Relaxed surfaces of V2SnC (P63/mmc)

Miller indices refer to the conventional cell with roughly a = 3.1 Å, c = 13.1 Å. A slab's termination, or an adsorbate's site, needn't be the most stable one. Unless it was free, the lattice is the bulk crystal's, which may come from another functional.

A (0001) slab (2 C, 2 Sn and 4 V atoms), relaxed in RPBE with the first 5 atoms held:
8
Lattice="3.1468 0 0 -1.5734 2.7252 0 0 0 25.3298" pbc="T T F"
V 0 1.817 6.062
C 0 0 6.978
V 1.573 0.908 7.989
Sn 0 1.817 10.272
V 1.573 0.908 12.558
C 0 0 13.542
V 0 1.817 14.508
Sn 1.573 0.908 16.982

A (0001) slab with H added as an adsorbate (6 C, 1 H, 6 Sn and 12 V atoms), relaxed in RPBE with the first 15 atoms held:
25
Lattice="0 5.4504 0 -4.7202 2.7252 0 0 0 25.3298" pbc="T T F"
Sn -1.573 0.908 5.85
Sn -3.147 3.634 5.85
Sn 0 3.634 5.85
V -3.147 1.817 8.327
V 0 1.817 8.327
V -1.573 4.542 8.327
C 0 0 9.294
C -1.573 2.725 9.294
C -3.147 5.45 9.294
V -1.573 0.908 10.272
V -3.147 3.634 10.272
V 0 3.634 10.272
Sn -3.147 1.817 12.558
Sn 0 1.817 12.558
Sn -1.573 4.542 12.558
V -1.574 0.909 14.806
V -3.148 3.633 14.883
V 0 3.634 14.883
C -4.692 2.709 15.847
C -1.574 2.76 15.847
C -3.177 5.433 15.847
V -3.06 1.767 16.774
V -0.088 1.768 16.773
V -1.575 4.642 16.773
H -1.568 0.906 17.801

A (0001) slab with H added as an adsorbate (6 C, 1 H, 6 Sn and 12 V atoms), relaxed in RPBE with the first 15 atoms held:
25
Lattice="0 5.4504 0 -4.7202 2.7252 0 0 0 25.3298" pbc="T T F"
Sn -1.573 0.908 5.85
Sn -3.147 3.634 5.85
Sn 0 3.634 5.85
V -3.147 1.817 8.327
V 0 1.817 8.327
V -1.573 4.542 8.327
C 0 0 9.294
C -1.573 2.725 9.294
C -3.147 5.45 9.294
V -1.573 0.908 10.272
V -3.147 3.634 10.272
V 0 3.634 10.272
Sn -3.147 1.817 12.558
Sn 0 1.817 12.558
Sn -1.573 4.542 12.558
V -3.188 3.657 14.853
V -1.573 6.311 14.853
V -4.679 6.383 14.853
C -1.573 2.725 15.674
C 0 0 15.917
C -3.147 5.45 15.917
V -3.043 1.877 16.773
V -0.104 1.877 16.773
V -1.573 4.422 16.773
H -1.573 2.725 17.948
